Relaxed crystal structures

MgScZr2N4 (I-4m2), relaxed in r2SCAN:
{"group": "I-4m2", "cell": {"a": 4.505, "c": 9.081}, "sites": [["Mg", "2a", 0, 0, 0], ["Sc", "2c", 0, 0.5, 0.25], ["Zr", "2b", 0, 0, 0.5], ["Zr", "2d", 0, 0.5, 0.75], ["N", "4e", 0, 0, 0.2527], ["N", "4f", 0, 0.5, 0.9988]]}

MnSc4Zr3N8 (R-3m), relaxed in r2SCAN:
{"group": "R-3m", "cell": {"a": 6.398, "c": 15.689}, "sites": [["Mn", "3a", 0, 0, 0], ["Zr", "9e", 0.5, 0, 0], ["Sc", "3b", 0, 0, 0.5], ["Sc", "9d", 0.5, 0, 0.5], ["N", "6c", 0, 0, 0.2501], ["N", "18h", 0.1702, 0.8298, 0.084]]}

Sc3Zr3TaN8 (R-3m), relaxed in r2SCAN:
{"group": "R-3m", "cell": {"a": 6.379, "c": 15.621}, "sites": [["Zr", "9e", 0.5, 0, 0], ["Ta", "3b", 0, 0, 0.5], ["Sc", "9d", 0.5, 0, 0.5], ["N", "6c", 0, 0, 0.2498], ["N", "18h", 0.1786, 0.8214, 0.088]]}

CuSc3Zr4N8 (R-3m), relaxed in r2SCAN:
{"group": "R-3m", "cell": {"a": 6.411, "c": 15.772}, "sites": [["Cu", "3a", 0, 0, 0], ["Zr", "9e", 0.5, 0, 0], ["Zr", "3b", 0, 0, 0.5], ["Sc", "9d", 0.5, 0, 0.5], ["N", "6c", 0, 0, 0.25], ["N", "18h", 0.173, 0.827, 0.0853]]}

Sc6HfZr6TaN16 (R-3m), relaxed in r2SCAN:
{"group": "R-3m", "cell": {"a": 6.391, "c": 31.321}, "sites": [["Ta", "3a", 0, 0, 0], ["Hf", "3b", 0, 0, 0.5], ["Sc", "9e", 0.5, 0, 0], ["Sc", "9d", 0.5, 0, 0.5], ["Zr", "18h", 0.4995, 0.5005, 0.2497], ["N", "6c", 0, 0, 0.1248], ["N", "6c", 0, 0, 0.3749], ["N", "18h", 0.8456, 0.1544, 0.039], ["N", "18h", 0.8421, 0.1579, 0.5408]]}

MgSc3CrZr3N8 (R-3m), relaxed in r2SCAN:
{"group": "R-3m", "cell": {"a": 6.351, "c": 15.484}, "sites": [["Mg", "3a", 0, 0, 0], ["Zr", "9e", 0.5, 0, 0], ["Cr", "3b", 0, 0, 0.5], ["Sc", "9d", 0.5, 0, 0.5], ["N", "6c", 0, 0, 0.2497], ["N", "18h", 0.1706, 0.8294, 0.0847]]}

MgSc3CrZr3N8 (Pmmm), relaxed in r2SCAN:
{"group": "Pmmm", "cell": {"a": 4.48, "b": 4.486, "c": 8.979}, "sites": [["Mg", "1a", 0, 0, 0], ["Zr", "1f", 0.5, 0.5, 0], ["Zr", "2s", 0.5, 0, 0.2542], ["Sc", "2r", 0, 0.5, 0.2545], ["Cr", "1c", 0, 0, 0.5], ["Sc", "1h", 0.5, 0.5, 0.5], ["N", "1b", 0.5, 0, 0], ["N", "1e", 0, 0.5, 0], ["N", "2q", 0, 0, 0.2594], ["N", "2t", 0.5, 0.5, 0.252], ["N", "1d", 0.5, 0, 0.5], ["N", "1g", 0, 0.5, 0.5]]}

MgSc3CrZr3N8 (P2/m), relaxed in r2SCAN:
{"group": "P2/m", "cell": {"a": 10.951, "b": 3.18, "c": 5.479, "beta": 109.5}, "sites": [["Mg", "1a", 0, 0, 0], ["Zr", "2n", 0.2453, 0.5, 0.0057], ["Zr", "1d", 0.5, 0, 0], ["Sc", "1f", 0, 0.5, 0.5], ["Sc", "2m", 0.2512, 0, 0.4995], ["Cr", "1h", 0.5, 0.5, 0.5], ["N", "2m", 0.8726, 0, 0.2464], ["N", "2m", 0.3812, 0, 0.2628], ["N", "2n", 0.1296, 0.5, 0.2532], ["N", "2n", 0.6224, 0.5, 0.2516]]}

Sc3Zr3TaN8 (C2/m), relaxed in r2SCAN:
{"group": "C2/m", "cell": {"a": 8.968, "b": 9.024, "c": 6.374, "beta": 134.74}, "sites": [["Sc", "2c", 0, 0, 0.5], ["Sc", "4f", 0.25, 0.25, 0.5], ["Ta", "2b", 0, 0.5, 0], ["Zr", "2d", 0, 0.5, 0.5], ["Zr", "4e", 0.25, 0.25, 0], ["N", "4g", 0, 0.2665, 0], ["N", "4h", 0, 0.2498, 0.5], ["N", "4i", 0.2648, 0, 0.0011], ["N", "4i", 0.2707, 0, 0.5376]]}

Sc3Zr3TaN8 (P2/m), relaxed in r2SCAN:
{"group": "P2/m", "cell": {"a": 5.499, "b": 6.398, "c": 5.518, "beta": 109.31}, "sites": [["Zr", "1g", 0.5, 0, 0.5], ["Ta", "1h", 0.5, 0.5, 0.5], ["Sc", "1b", 0, 0.5, 0], ["Zr", "2j", 0.5, 0.2429, 0], ["Sc", "2k", 0, 0.2444, 0.5], ["N", "4o", 0.2691, 0.2681, 0.2667], ["N", "2m", 0.2627, 0, 0.742], ["N", "2n", 0.2537, 0.5, 0.7452]]}
